Relaxed point defects in GeO2 (P41212)

Each is one defect in a periodic cell, named by the atoms that it adds and removes. Nearby atoms may have rearranged, and its site needn't be the most stable one. Unless it was free, the lattice is the bulk crystal's, which may come from another functional.

V in place of one Ge atom (Ge15O32V, atomic moments summing to 1 μB), relaxed in r2SCAN:
48
Lattice="-9.9604 0 0 0 -9.9604 0 -4.9802 -4.9802 7.1095" pbc="T T T"
Ge -4.122 -9.104 0.023
Ge -4.122 -4.12 0.008
O -8.833 -5.839 0.257
O -3.849 -5.841 0.284
O -8.86 -0.931 0.29
O -3.845 -0.863 0.301
O -8.614 -8.308 1.466
O -3.578 -8.328 1.509
O -8.594 -3.404 1.526
O -3.598 -3.36 1.51
Ge -8.311 -6.595 1.763
Ge -3.324 -6.603 1.785
Ge -8.317 -1.682 1.795
Ge -3.329 -1.64 1.798
O -6.585 -6.346 2.043
O -6.594 -11.36 2.062
O -1.609 -11.334 2.081
O -1.603 -6.333 2.068
O -9.077 -11.087 3.289
O -4.112 -11.077 3.289
O -9.067 -6.077 3.272
O -4.108 -6.077 3.275
Ge -5.832 -5.817 3.546
Ge -10.796 -10.808 3.576
Ge -5.836 -10.813 3.557
Ge -10.785 -5.807 3.56
O -11.068 -9.085 3.846
O -6.104 -9.09 3.827
O -11.054 -4.087 3.846
O -6.114 -4.097 3.831
O -6.352 -6.594 5.041
O -11.319 -11.57 5.079
O -6.378 -11.575 5.053
O -11.306 -6.585 5.056
Ge -6.678 -13.293 5.318
Ge -11.586 -8.303 5.339
Ge -6.621 -8.314 5.325
Ge -11.567 -13.295 5.358
O -13.281 -13.598 5.649
O -8.398 -13.567 5.595
O -13.309 -8.555 5.618
O -8.341 -8.577 5.616
O -5.931 -13.833 6.827
O -10.824 -8.83 6.84
O -5.847 -8.83 6.821
O -10.822 -13.812 6.871
V -14.15 -14.133 7.105
Ge -14.086 -9.1 7.104

V in place of one Ge atom (Ge15O32V, charge +1), loosely relaxed in HSE06:
48
Lattice="-9.9604 0 0 0 -9.9604 0 -4.9802 -4.9802 7.1095" pbc="T T T"
V -9.114 -9.119 0
Ge -4.108 -9.133 0.038
Ge -4.14 -4.139 0.001
O -3.865 -5.853 0.28
O -8.838 -5.815 0.259
O -3.857 -0.882 0.304
O -8.853 -0.807 0.37
O -8.637 -8.245 1.368
O -3.555 -8.337 1.493
O -8.629 -3.372 1.485
O -3.609 -3.377 1.494
Ge -3.327 -6.613 1.766
Ge -8.312 -6.51 1.771
Ge -8.328 -1.694 1.845
Ge -3.344 -1.669 1.788
O -6.624 -11.351 2.077
O -1.633 -11.334 2.074
O -6.598 -6.368 2.056
O -1.611 -6.354 2.056
O -9.121 -11.072 3.287
O -4.124 -11.097 3.273
O -9.099 -6.105 3.272
O -4.102 -6.1 3.26
Ge -5.812 -5.856 3.548
Ge -10.841 -10.796 3.563
Ge -5.829 -10.804 3.553
Ge -10.819 -5.845 3.553
O -6.126 -9.099 3.832
O -11.079 -4.122 3.833
O -6.093 -4.136 3.824
O -11.089 -9.085 3.851
O -6.37 -11.598 5.031
O -6.35 -6.611 5.036
O -11.355 -11.585 5.053
O -11.324 -6.594 5.054
Ge -11.493 -13.3 5.333
Ge -6.674 -13.302 5.265
Ge -11.594 -8.308 5.345
Ge -6.653 -8.321 5.32
O -8.351 -13.605 5.627
O -8.36 -8.585 5.618
O -13.319 -8.53 5.618
O -13.224 -13.645 5.728
O -5.78 -13.828 6.737
O -10.798 -13.818 6.848
O -10.836 -8.848 6.831
O -5.866 -8.837 6.804
Ge -14.116 -9.087 7.072

V in place of one Ge atom (Ge15O32V, atomic moments summing to 1 μB), relaxed in HSE06:
48
Lattice="-9.9604 0 0 0 -9.9604 0 -4.9802 -4.9802 7.1095" pbc="T T T"
Ge -4.117 -9.098 0.023
Ge -4.115 -4.114 0.007
O -8.833 -5.827 0.266
O -3.845 -5.825 0.295
O -8.861 -0.918 0.297
O -3.842 -0.848 0.311
O -8.623 -8.293 1.455
O -3.579 -8.312 1.497
O -8.594 -3.391 1.513
O -3.598 -3.343 1.497
Ge -8.32 -6.592 1.763
Ge -3.33 -6.596 1.787
Ge -8.324 -1.677 1.791
Ge -3.336 -1.632 1.799
O -6.612 -11.357 2.073
O -1.624 -11.332 2.095
O -6.604 -6.341 2.053
O -1.619 -6.329 2.08
O -9.092 -11.09 3.275
O -4.128 -11.08 3.28
O -9.081 -6.075 3.26
O -4.122 -6.076 3.265
Ge -5.837 -5.822 3.544
Ge -10.801 -10.815 3.579
Ge -5.843 -10.819 3.557
Ge -10.79 -5.813 3.561
O -6.107 -9.104 3.836
O -6.12 -4.113 3.845
O -11.066 -9.1 3.857
O -11.052 -4.103 3.86
O -6.377 -11.59 5.043
O -11.302 -6.599 5.046
O -6.35 -6.605 5.03
O -11.315 -11.585 5.071
Ge -6.672 -13.299 5.323
Ge -11.579 -8.309 5.338
Ge -6.614 -8.317 5.322
Ge -11.564 -13.301 5.359
O -8.384 -13.568 5.607
O -13.294 -8.556 5.628
O -8.325 -8.577 5.626
O -13.267 -13.609 5.661
O -5.91 -13.835 6.818
O -10.808 -8.827 6.829
O -5.831 -8.827 6.808
O -10.811 -13.814 6.86
V -14.142 -14.13 7.108
Ge -14.08 -9.095 7.102

V in place of one Ge atom (Ge15O32V, charge -1, atomic moments summing to 1.9 μB), loosely relaxed in HSE06:
48
Lattice="-9.9604 0 0 0 -9.9604 0 -4.9802 -4.9802 7.1095" pbc="T T T"
Ge -9.068 -4.159 0.042
Ge -4.09 -4.088 0.001
O -8.83 -5.875 0.307
O -3.836 -5.798 0.295
O -8.846 -1.046 0.283
O -3.855 -0.812 0.285
O -3.64 -8.294 1.463
O -3.581 -3.299 1.482
O -8.581 -8.376 1.575
O -8.555 -3.458 1.567
Ge -8.321 -6.693 1.794
Ge -3.34 -6.595 1.781
Ge -8.316 -1.713 1.772
Ge -3.33 -1.58 1.774
O -6.597 -11.383 2.073
O -1.618 -11.307 2.078
O -6.605 -6.344 2.066
O -1.632 -6.332 2.083
O -9.07 -11.13 3.279
O -4.12 -11.042 3.258
O -9.082 -6.077 3.272
O -4.131 -6.064 3.257
Ge -5.842 -10.822 3.549
Ge -5.849 -5.801 3.546
Ge -10.771 -10.82 3.563
Ge -10.786 -5.802 3.556
O -6.072 -9.101 3.842
O -11.048 -4.094 3.839
O -6.168 -4.1 3.824
O -11.049 -9.103 3.854
O -11.3 -11.579 5.049
O -6.394 -11.58 5.024
O -11.321 -6.607 5.029
O -6.324 -6.607 5.036
Ge -11.661 -13.293 5.317
Ge -6.696 -13.296 5.331
Ge -11.579 -8.316 5.332
Ge -6.564 -8.319 5.333
O -13.345 -13.551 5.532
O -8.44 -13.523 5.546
O -8.282 -8.57 5.626
O -13.276 -8.625 5.651
O -10.853 -13.812 6.807
O -6.021 -13.822 6.817
O -10.781 -8.806 6.819
O -5.798 -8.848 6.822
V -14.162 -14.166 7.103
Ge -9.135 -14.044 7.071

Se in place of one Ge atom (Ge15O32Se), loosely relaxed in r2SCAN:
48
Lattice="-9.9604 0 0 0 -9.9604 0 -4.9802 -4.9802 7.1095" pbc="T T T"
Ge -3.809 -9.105 0.126
Ge -4.152 -4.24 0.054
O -8.772 -0.639 0.113
O -8.873 -5.806 0.281
O -3.768 -0.913 0.342
O -3.863 -5.95 0.368
O -8.453 -8.333 1.322
O -8.624 -3.196 1.355
O -3.636 -3.442 1.538
Ge -8.282 -1.491 1.621
Ge -8.281 -6.584 1.74
O -3.737 -8.386 1.782
Ge -3.346 -1.727 1.836
O -6.562 -11.28 1.921
Ge -3.391 -6.676 1.92
O -1.622 -11.437 2.135
O -1.656 -6.414 2.135
O -6.585 -6.284 2.058
O -9.037 -10.929 3.113
O -4.171 -11.185 3.326
O -9.081 -6.215 3.255
O -4.16 -5.988 3.365
Ge -10.748 -10.813 3.546
Ge -5.883 -10.802 3.483
Ge -10.796 -5.885 3.591
Ge -5.892 -5.799 3.616
O -11.077 -9.106 3.823
O -6.148 -9.082 3.788
O -11.088 -4.173 3.84
O -6.221 -4.094 3.934
O -6.607 -11.551 4.919
O -11.032 -11.594 5.094
O -11.237 -6.654 5.116
O -6.47 -6.634 5.054
Ge -7.133 -13.214 5.198
O -8.898 -13.555 5.33
Ge -6.706 -8.365 5.299
Ge -10.924 -13.334 5.418
Ge -11.556 -8.37 5.35
O -8.402 -8.7 5.637
O -13.301 -8.593 5.557
O -12.851 -13.504 5.727
O -5.878 -8.871 6.772
Se -13.999 -13.88 6.862
O -6.963 -13.708 6.882
O -10.856 -8.946 6.862
Ge -14.115 -9.073 7.037
O -10.6 -13.85 7.061

Se in place of one Ge atom (Ge15O32Se, charge +1, atomic moments summing to 0.9 μB), loosely relaxed in r2SCAN:
48
Lattice="-9.9604 0 0 0 -9.9604 0 -4.9802 -4.9802 7.1095" pbc="T T T"
Ge -9.122 -4.171 0.009
O -3.87 -5.87 0.28
O -3.974 -0.887 0.265
O -8.821 -0.634 0.279
O -8.796 -5.873 0.388
O -8.628 -3.251 1.433
O -3.645 -8.366 1.49
O -3.615 -3.375 1.491
Ge -3.378 -1.649 1.74
O -8.761 -8.345 1.752
Ge -3.324 -6.649 1.762
Ge -8.336 -1.566 1.789
Ge -8.304 -6.588 1.927
O -1.657 -11.274 1.977
O -1.591 -6.424 2.037
O -6.621 -11.283 2.051
O -6.574 -6.427 2.149
O -9.151 -11.013 3.246
O -4.115 -11.096 3.26
O -4.043 -6.132 3.289
O -9.093 -6.065 3.394
Ge -10.883 -10.744 3.487
Ge -5.821 -10.794 3.553
Ge -10.844 -5.872 3.554
Ge -5.751 -5.896 3.624
O -11.059 -4.122 3.715
O -6.118 -9.087 3.848
O -11.129 -9.035 3.815
O -6.042 -4.165 3.856
O -11.407 -11.571 4.962
O -6.318 -11.601 5.05
O -11.387 -6.583 5.071
O -6.275 -6.634 5.135
Ge -11.567 -13.301 5.19
Ge -6.571 -13.315 5.309
Ge -11.63 -8.313 5.345
Ge -6.623 -8.353 5.372
O -13.32 -3.818 5.37
O -13.347 -8.627 5.621
O -8.35 -8.584 5.622
O -8.256 -13.607 5.669
O -10.863 -13.781 6.735
O -5.646 -13.813 6.819
O -5.869 -8.958 6.847
O -10.851 -8.866 6.824
Ge -9.157 -14.102 7.106
Se -13.908 -13.884 7.102
Ge -9.128 -9.13 7.108

Se in place of one Ge atom (Ge39O80Se, charge +2), relaxed in r2SCAN:
120
Lattice="4.9802 9.9604 -7.1095 4.9802 9.9604 7.1095 9.9604 -4.9802 -7.1095" pbc="T T T"
O 13.333 3.633 -12.179
O 15.793 8.833 -10.927
Ge 14.046 4.181 -10.664
O 13.805 5.9 -10.388
O 13.584 3.392 -9.163
O 8.604 8.363 -9.154
O 13.566 8.37 -9.146
Ge 8.35 6.634 -8.876
Ge 13.297 6.647 -8.868
O 11.589 1.397 -8.647
O 11.578 6.367 -8.591
O 16.544 11.338 -8.609
O 9.073 1.141 -7.411
O 9.098 6.111 -7.369
O 14.078 6.107 -7.385
O 14.054 11.089 -7.389
Ge 10.794 0.916 -7.158
Ge 10.82 5.821 -7.097
Ge 10.883 10.809 -7.055
Ge 15.776 10.809 -7.109
O 11.074 -0.831 -6.868
O 11.085 4.096 -6.825
O 11.107 9.085 -6.802
O 16.05 9.09 -6.83
O 6.156 9.28 -6.831
O 6.319 6.696 -5.671
O 6.385 11.662 -5.704
O 6.363 1.63 -5.615
O 11.342 1.605 -5.628
O 11.352 6.581 -5.593
O 11.369 11.601 -5.568
O 16.318 11.57 -5.61
Ge 11.629 -1.414 -5.323
Ge 6.645 3.346 -5.333
Ge 11.61 3.333 -5.325
Ge 11.635 8.297 -5.314
Ge 16.597 8.32 -5.343
Ge 11.642 13.333 -5.331
Ge 16.587 13.287 -5.33
Ge 6.661 8.337 -5.243
O 8.364 -1.362 -5.059
O 8.363 3.62 -5.056
O 13.336 3.589 -5.052
O 8.362 8.664 -5.062
O 13.361 13.606 -5.061
O 13.354 8.561 -5.022
O 5.832 8.982 -3.862
O 5.879 -1.111 -3.836
O 5.868 3.891 -3.843
O 10.85 3.861 -3.826
O 10.861 8.837 -3.82
O 15.853 8.845 -3.825
O 10.865 13.847 -3.831
O 15.844 13.847 -3.834
Ge 9.128 4.145 -3.557
Ge 14.131 4.075 -3.563
Ge 4.148 4.177 -3.588
Ge 14.141 9.15 -3.562
Ge 14.123 14.124 -3.556
Ge 9.076 -0.826 -3.54
Ge 9.153 9.147 -3.534
Ge 9.155 14.111 -3.532
O 3.852 0.855 -3.288
O 8.828 0.897 -3.28
O 13.953 5.822 -3.256
O 3.879 5.888 -3.287
O 8.87 5.871 -3.283
O 8.848 10.861 -3.28
O 13.837 10.856 -3.277
O 13.854 15.845 -3.272
O 3.627 3.392 -2.069
O 8.585 3.389 -2.058
O 8.58 8.356 -2.072
O 8.594 13.34 -2.055
O 13.573 13.357 -2.065
O 13.593 3.365 -2.043
O 13.655 8.351 -2.04
Ge 13.32 6.652 -1.87
Ge 3.571 1.676 -1.783
Ge 8.317 1.67 -1.777
Ge 3.357 6.649 -1.783
Ge 8.331 6.632 -1.786
Ge 8.323 11.618 -1.769
Ge 13.281 11.641 -1.796
Ge 8.302 16.583 -1.775
O 6.589 1.396 -1.476
O 6.613 6.359 -1.508
O 6.603 11.348 -1.5
O 11.567 11.354 -1.51
O 11.596 16.377 -1.495
O 1.706 1.404 -1.406
O 11.678 6.317 -1.442
O 4.116 6.096 -0.294
O 9.122 6.123 -0.291
O 14.263 6.145 -0.283
O 9.091 11.082 -0.277
O 9.087 16.071 -0.281
O 4.155 1.121 -0.239
Se 0.947 0.943 -0.001
Ge 5.841 5.832 -0.011
Ge 10.819 5.818 0.032
Ge 5.84 10.815 0
Ge 10.813 10.823 -0.004
Ge 10.807 15.796 -0.038
O 6.101 4.109 0.278
O 11.099 4.101 0.276
O 6.108 9.092 0.275
O 11.099 9.1 0.266
O 11.104 14.098 0.285
O 6.375 6.594 1.485
O 11.402 6.606 1.49
O 6.371 11.579 1.499
Ge 6.649 8.314 1.758
Ge 11.619 8.338 1.765
O 8.371 8.588 2.043
O 8.36 13.571 2.047
O 3.386 3.623 2.063
O 5.892 8.819 3.273
Ge 9.134 9.078 3.547
O 3.864 5.867 3.833

Se in place of one Ge atom (Ge15O32Se, charge +2), relaxed in HSE06:
48
Lattice="-9.9604 0 0 0 -9.9604 0 -4.9802 -4.9802 7.1095" pbc="T T T"
Ge -4.168 -4.166 0.001
Ge -4.097 -9.164 0.077
O -3.891 -5.883 0.276
O -8.847 -5.806 0.258
O -3.884 -0.916 0.308
O -8.824 -0.701 0.29
O -8.594 -8.29 1.383
O -8.655 -3.289 1.417
O -3.556 -8.359 1.522
O -3.621 -3.417 1.497
Ge -3.332 -6.628 1.761
Ge -8.306 -6.447 1.776
Ge -3.353 -1.713 1.783
Ge -8.322 -1.651 1.861
O -1.613 -6.364 2.043
O -6.628 -11.312 2.076
O -1.642 -11.344 2.054
O -6.599 -6.391 2.068
O -4.115 -11.118 3.272
O -9.148 -11.012 3.257
O -9.117 -6.131 3.271
O -4.09 -6.124 3.267
Ge -10.881 -10.771 3.54
Ge -5.806 -10.786 3.557
Ge -10.846 -5.869 3.552
Ge -5.794 -5.898 3.567
O -11.112 -9.068 3.84
O -6.143 -9.095 3.837
O -6.042 -4.164 3.847
O -11.103 -4.137 3.832
O -11.365 -11.583 5.039
O -6.324 -11.61 5.04
O -11.34 -6.592 5.065
O -6.361 -6.621 5.055
Ge -6.632 -13.304 5.25
Ge -11.422 -13.29 5.327
Ge -11.609 -8.31 5.349
Ge -6.694 -8.331 5.327
O -8.398 -8.599 5.615
O -13.341 -8.53 5.59
O -13.267 -13.581 5.717
O -8.269 -13.634 5.696
O -10.79 -13.829 6.849
O -5.679 -13.809 6.819
O -10.866 -8.87 6.834
O -5.899 -8.861 6.803
Ge -14.146 -9.073 7.034
Se -14.03 -14.034 7.106

Se in place of one Ge atom (Ge15O32Se, charge +1, atomic moments summing to 0.8 μB), loosely relaxed in HSE06:
48
Lattice="-9.9604 0 0 0 -9.9604 0 -4.9802 -4.9802 7.1095" pbc="T T T"
Ge -9.119 -4.155 0.019
O -3.874 -5.858 0.293
O -3.977 -0.875 0.266
O -8.786 -0.592 0.292
O -8.785 -5.845 0.411
O -8.637 -3.212 1.42
O -3.649 -8.358 1.473
O -3.622 -3.358 1.476
O -8.825 -8.327 1.734
Ge -3.383 -1.642 1.729
Ge -3.333 -6.653 1.759
Ge -8.342 -1.542 1.796
Ge -8.325 -6.587 1.934
O -1.675 -11.257 1.974
O -1.611 -6.435 2.05
O -6.639 -11.256 2.068
O -6.603 -6.462 2.175
O -4.122 -11.093 3.24
O -9.176 -10.998 3.233
O -4.065 -6.154 3.275
O -9.119 -6.082 3.392
Ge -10.902 -10.745 3.481
Ge -5.814 -10.791 3.555
Ge -10.861 -5.885 3.555
Ge -5.761 -5.919 3.626
O -11.07 -4.143 3.716
O -11.149 -9.05 3.829
O -6.112 -9.097 3.869
O -6.026 -4.193 3.868
O -11.437 -11.591 4.934
O -6.283 -11.62 5.038
O -6.262 -6.653 5.137
O -11.404 -6.598 5.063
Ge -11.565 -13.311 5.178
Ge -6.536 -13.323 5.306
Ge -11.634 -8.319 5.349
Ge -6.617 -8.36 5.382
O -13.304 -3.855 5.387
O -13.34 -8.629 5.637
O -8.335 -8.591 5.635
O -8.204 -13.619 5.686
O -10.832 -13.767 6.705
O -5.584 -13.77 6.809
O -5.857 -8.96 6.846
O -10.84 -8.869 6.811
Ge -9.139 -14.098 7.094
Se -13.877 -13.868 7.104
Ge -9.127 -9.128 7.107

Se in place of one Ge atom (Ge15O32Se), loosely relaxed in HSE06:
48
Lattice="-9.9604 0 0 0 -9.9604 0 -4.9802 -4.9802 7.1095" pbc="T T T"
Ge -3.806 -9.103 0.129
Ge -4.147 -4.234 0.054
O -8.759 -0.615 0.118
O -8.868 -5.791 0.292
O -3.859 -5.934 0.38
O -3.764 -0.904 0.352
O -8.445 -8.315 1.303
O -8.63 -3.178 1.342
O -3.637 -3.427 1.525
Ge -8.284 -1.484 1.617
Ge -8.283 -6.574 1.741
O -3.735 -8.372 1.771
Ge -3.351 -1.72 1.836
O -6.575 -11.278 1.928
Ge -3.396 -6.672 1.921
O -1.671 -6.408 2.15
O -6.597 -6.281 2.068
O -1.635 -11.444 2.151
O -9.049 -10.922 3.093
O -9.093 -6.217 3.244
O -4.183 -11.191 3.318
O -4.172 -5.993 3.358
Ge -10.75 -10.822 3.546
Ge -5.887 -10.811 3.481
Ge -10.797 -5.893 3.594
Ge -5.895 -5.805 3.615
O -11.079 -9.124 3.836
O -6.151 -9.101 3.801
O -11.076 -4.189 3.86
O -6.235 -4.11 3.941
O -6.613 -11.562 4.904
O -6.465 -6.649 5.042
O -11.019 -11.607 5.086
O -11.235 -6.668 5.108
Ge -7.138 -13.216 5.19
O -8.891 -13.553 5.338
Ge -11.552 -8.375 5.35
Ge -6.702 -8.37 5.3
Ge -10.921 -13.337 5.422
O -8.388 -8.705 5.646
O -13.288 -8.596 5.569
O -12.843 -13.503 5.75
O -10.843 -8.948 6.85
O -5.865 -8.871 6.761
Se -13.995 -13.874 6.869
O -6.976 -13.705 6.866
Ge -14.111 -9.068 7.038
O -10.59 -13.848 7.055

F in place of one O atom (FGe16O31, charge +1), relaxed in r2SCAN:
48
Lattice="-9.9604 0 0 0 -9.9604 0 -4.9802 -4.9802 7.1095" pbc="T T T"
Ge -9.088 -9.135 0.016
Ge -9.133 -4.057 0.027
Ge -4.12 -4.126 0.012
O -3.871 -5.864 0.242
O -8.9 -5.803 0.287
O -8.801 -0.881 0.314
O -3.853 -0.938 0.294
O -3.579 -8.39 1.474
O -8.543 -8.325 1.512
O -8.585 -3.362 1.548
O -3.591 -3.406 1.531
Ge -3.371 -6.669 1.715
Ge -8.234 -6.622 1.657
Ge -3.328 -1.68 1.811
Ge -8.285 -1.64 1.826
O -1.636 -6.372 2.038
O -1.604 -11.364 2.079
O -6.567 -11.345 2.101
O -6.607 -6.246 2.105
F -9.219 -6.112 3.171
O -4.082 -11.089 3.306
O -9.074 -11.034 3.294
O -4.067 -6.13 3.253
Ge -10.799 -10.794 3.556
Ge -5.798 -10.806 3.595
Ge -11.068 -5.805 3.587
Ge -5.765 -5.791 3.604
O -11.094 -9.075 3.841
O -6.071 -9.08 3.858
O -11.059 -4.091 3.851
O -5.991 -4.074 3.882
O -6.378 -6.583 5.044
O -11.296 -11.554 5.076
O -6.341 -11.559 5.098
O -11.258 -6.625 5.099
Ge -6.628 -8.31 5.341
Ge -11.569 -13.261 5.371
Ge -6.581 -13.282 5.369
Ge -11.596 -8.359 5.366
O -13.285 -13.564 5.644
O -8.295 -13.637 5.6
O -13.325 -8.554 5.639
O -8.35 -8.573 5.616
O -10.793 -13.838 6.837
O -5.821 -13.812 6.874
O -10.831 -8.853 6.865
O -5.87 -8.786 6.862
Ge -9.075 -14.166 7.092

F in place of one O atom (FGe16O31, charge -1), loosely relaxed in r2SCAN:
48
Lattice="-9.9604 0 0 0 -9.9604 0 -4.9802 -4.9802 7.1095" pbc="T T T"
Ge -4.109 -9.042 0.007
O -8.851 -5.941 0.232
O -3.686 -0.778 0.249
O -3.937 -5.803 0.332
O -8.774 -0.905 0.262
O -8.503 -3.422 1.421
O -8.653 -8.377 1.507
O -3.606 -3.288 1.464
O -3.75 -8.283 1.561
Ge -8.243 -1.706 1.735
Ge -3.248 -1.587 1.743
Ge -3.373 -6.565 1.838
Ge -8.726 -6.619 1.904
O -6.528 -11.353 2.044
O -1.521 -11.382 2.042
O -1.654 -6.36 2.067
O -6.971 -6.358 2.234
O -4.032 -10.996 3.223
O -4.288 -6 3.232
O -8.997 -11.208 3.265
Ge -5.757 -10.771 3.523
Ge -10.508 -5.89 3.496
Ge -10.713 -10.919 3.562
Ge -6.004 -5.804 3.572
O -11.08 -4.184 3.701
O -10.957 -9.197 3.831
O -6.084 -9.064 3.812
O -6.259 -4.073 3.848
F -9.048 -5.646 4.594
O -11.447 -6.663 4.828
O -11.284 -11.703 5.026
O -6.178 -11.531 5.055
O -6.294 -6.599 5.127
Ge -11.562 -13.445 5.238
Ge -11.592 -8.347 5.242
Ge -6.581 -8.319 5.337
Ge -6.594 -13.218 5.367
O -13.297 -8.708 5.536
O -13.288 -13.651 5.571
O -8.301 -8.625 5.598
O -8.302 -13.209 5.771
O -10.813 -13.959 6.754
O -5.811 -13.868 6.8
O -5.805 -8.856 6.822
O -10.82 -8.759 6.781
Ge -14.044 -14.119 7.095
Ge -14.046 -9.208 7.054
Ge -9.114 -9.076 7.098

F in place of one O atom (FGe16O31, atomic moments summing to 0.8 μB), loosely relaxed in r2SCAN:
48
Lattice="-9.9604 0 0 0 -9.9604 0 -4.9802 -4.9802 7.1095" pbc="T T T"
Ge -9.1 -9.162 0.024
O -8.713 -5.967 0.181
O -8.871 -0.941 0.25
O -3.736 -5.814 0.25
O -3.914 -0.818 0.263
O -3.547 -3.322 1.449
O -8.461 -8.443 1.492
O -3.502 -8.303 1.462
O -8.649 -3.447 1.474
Ge -3.226 -6.587 1.747
Ge -8.36 -1.724 1.746
Ge -3.339 -1.596 1.736
Ge -8.255 -6.675 1.785
O -1.628 -11.234 2.018
O -6.474 -6.404 2.032
O -6.634 -1.489 2.043
O -1.507 -6.314 2.145
O -9.113 -11.119 3.243
O -4.126 -11.081 3.235
O -3.988 -6.053 3.249
Ge -5.854 -10.861 3.51
Ge -10.811 -10.74 3.52
Ge -5.728 -5.864 3.531
Ge -11.012 -5.745 3.746
O -6.131 -9.138 3.762
O -11.026 -9.012 3.837
O -6.044 -4.156 3.844
F -9.26 -5.962 3.862
O -11.189 -4.012 3.879
O -6.309 -11.611 5.038
O -11.376 -11.461 5.034
O -6.222 -6.66 5.028
O -11.547 -6.585 5.18
Ge -6.568 -13.33 5.331
Ge -6.575 -8.37 5.284
Ge -11.648 -13.162 5.385
Ge -11.626 -8.345 5.359
O -13.34 -13.561 5.638
O -8.302 -13.552 5.583
O -13.334 -8.681 5.592
O -8.311 -8.544 5.572
O -10.798 -13.696 6.833
O -5.851 -8.977 6.774
O -10.791 -8.849 6.826
O -5.842 -13.843 6.855
Ge -9.083 -14.028 7.085
Ge -14.091 -9.247 7.083
Ge -9.059 -9.083 7.072

F in place of one O atom (FGe16O31, charge +1), relaxed in HSE06:
48
Lattice="-9.9604 0 0 0 -9.9604 0 -4.9802 -4.9802 7.1095" pbc="T T T"
Ge -9.083 -9.13 0.018
Ge -4.115 -4.124 0.01
Ge -9.13 -4.049 0.023
O -3.868 -5.853 0.257
O -8.897 -5.787 0.296
O -8.798 -0.867 0.325
O -3.852 -0.923 0.304
O -3.581 -8.374 1.467
O -8.546 -8.309 1.503
O -3.593 -3.39 1.517
O -8.589 -3.347 1.535
Ge -8.233 -6.615 1.65
Ge -3.374 -6.662 1.72
Ge -3.334 -1.673 1.81
Ge -8.292 -1.634 1.828
O -1.647 -6.369 2.05
O -1.618 -11.363 2.089
O -6.582 -11.347 2.113
O -6.62 -6.242 2.116
F -9.224 -6.112 3.159
O -4.082 -6.134 3.247
O -4.095 -11.091 3.296
O -9.088 -11.037 3.286
Ge -10.805 -10.801 3.557
Ge -5.803 -10.812 3.594
Ge -11.064 -5.811 3.588
Ge -5.77 -5.798 3.605
O -11.099 -9.09 3.85
O -6.073 -9.095 3.868
O -11.064 -4.107 3.862
O -5.991 -4.089 3.894
O -6.379 -6.597 5.034
O -11.296 -11.569 5.065
O -6.338 -11.575 5.086
O -11.259 -6.638 5.085
Ge -6.624 -8.316 5.339
Ge -11.564 -13.267 5.372
Ge -6.576 -13.289 5.37
Ge -11.592 -8.363 5.364
O -8.282 -13.645 5.611
O -8.338 -8.573 5.626
O -13.312 -8.55 5.647
O -13.27 -13.567 5.657
O -10.779 -13.837 6.827
O -5.858 -8.783 6.849
O -5.808 -13.81 6.865
O -10.817 -8.853 6.851
Ge -9.069 -14.158 7.096

F in place of one O atom (FGe16O31, atomic moments summing to 0.8 μB), loosely relaxed in HSE06:
48
Lattice="-9.9604 0 0 0 -9.9604 0 -4.9802 -4.9802 7.1095" pbc="T T T"
Ge -9.095 -9.16 0.02
O -8.709 -5.952 0.179
O -3.73 -5.8 0.263
O -8.87 -0.93 0.26
O -3.912 -0.803 0.273
O -3.502 -8.286 1.449
O -3.548 -3.307 1.439
O -8.461 -8.428 1.474
O -8.654 -3.437 1.461
Ge -8.367 -1.723 1.745
Ge -3.345 -1.589 1.737
Ge -8.259 -6.67 1.771
Ge -3.23 -6.58 1.752
O -1.643 -11.229 2.032
O -6.491 -6.399 2.046
O -6.65 -1.49 2.054
O -1.519 -6.315 2.162
O -9.127 -11.123 3.233
O -4.141 -11.085 3.225
O -4.003 -6.053 3.24
Ge -5.86 -10.868 3.509
Ge -10.815 -10.746 3.522
Ge -5.733 -5.868 3.533
O -6.139 -9.154 3.776
O -11.022 -9.025 3.847
Ge -11.007 -5.748 3.751
F -9.263 -5.96 3.877
O -6.047 -4.168 3.852
O -11.191 -4.024 3.887
O -6.307 -11.626 5.026
O -11.376 -11.472 5.026
O -6.222 -6.674 5.019
O -11.547 -6.598 5.168
Ge -6.565 -13.336 5.329
Ge -6.573 -8.375 5.286
Ge -11.641 -13.166 5.383
Ge -11.621 -8.35 5.358
O -13.325 -13.561 5.645
O -8.289 -13.555 5.594
O -13.32 -8.686 5.597
O -8.299 -8.547 5.584
O -5.827 -13.84 6.841
O -10.785 -13.688 6.823
O -5.841 -8.98 6.765
O -10.778 -8.851 6.814
Ge -9.08 -14.023 7.085
Ge -14.088 -9.24 7.077
Ge -9.053 -9.079 7.075

F in place of one O atom (FGe16O31, charge -1), loosely relaxed in HSE06:
48
Lattice="-9.9604 0 0 0 -9.9604 0 -4.9802 -4.9802 7.1095" pbc="T T T"
Ge -4.108 -9.037 0.002
O -8.851 -5.922 0.247
O -3.934 -5.793 0.34
O -8.771 -0.889 0.274
O -3.683 -0.762 0.26
O -8.499 -3.407 1.41
O -8.657 -8.358 1.497
O -3.758 -8.267 1.546
O -3.61 -3.275 1.452
Ge -8.246 -1.699 1.736
Ge -3.255 -1.583 1.741
Ge -3.378 -6.559 1.837
Ge -8.73 -6.611 1.905
O -6.54 -11.352 2.056
O -1.536 -11.38 2.053
O -1.669 -6.357 2.079
O -6.988 -6.353 2.249
O -4.044 -10.999 3.212
O -4.305 -6.002 3.217
O -9.01 -11.21 3.254
Ge -5.759 -10.778 3.523
Ge -10.522 -5.892 3.5
Ge -10.717 -10.926 3.561
Ge -6.011 -5.808 3.573
O -11.083 -4.192 3.705
O -10.953 -9.214 3.846
O -6.087 -9.08 3.822
O -6.26 -4.086 3.857
F -9.06 -5.653 4.589
O -11.446 -6.68 4.824
O -11.282 -11.718 5.014
O -6.172 -11.545 5.044
O -6.293 -6.613 5.115
Ge -11.555 -13.452 5.235
Ge -11.582 -8.354 5.245
Ge -6.577 -8.325 5.336
Ge -6.589 -13.223 5.365
O -13.28 -8.714 5.546
O -13.273 -13.648 5.583
O -8.287 -8.632 5.61
O -8.288 -13.215 5.777
O -10.803 -13.955 6.743
O -5.796 -13.867 6.787
O -5.789 -8.853 6.81
O -10.807 -8.761 6.775
Ge -14.038 -14.111 7.096
Ge -14.039 -9.199 7.055
Ge -9.11 -9.074 7.099
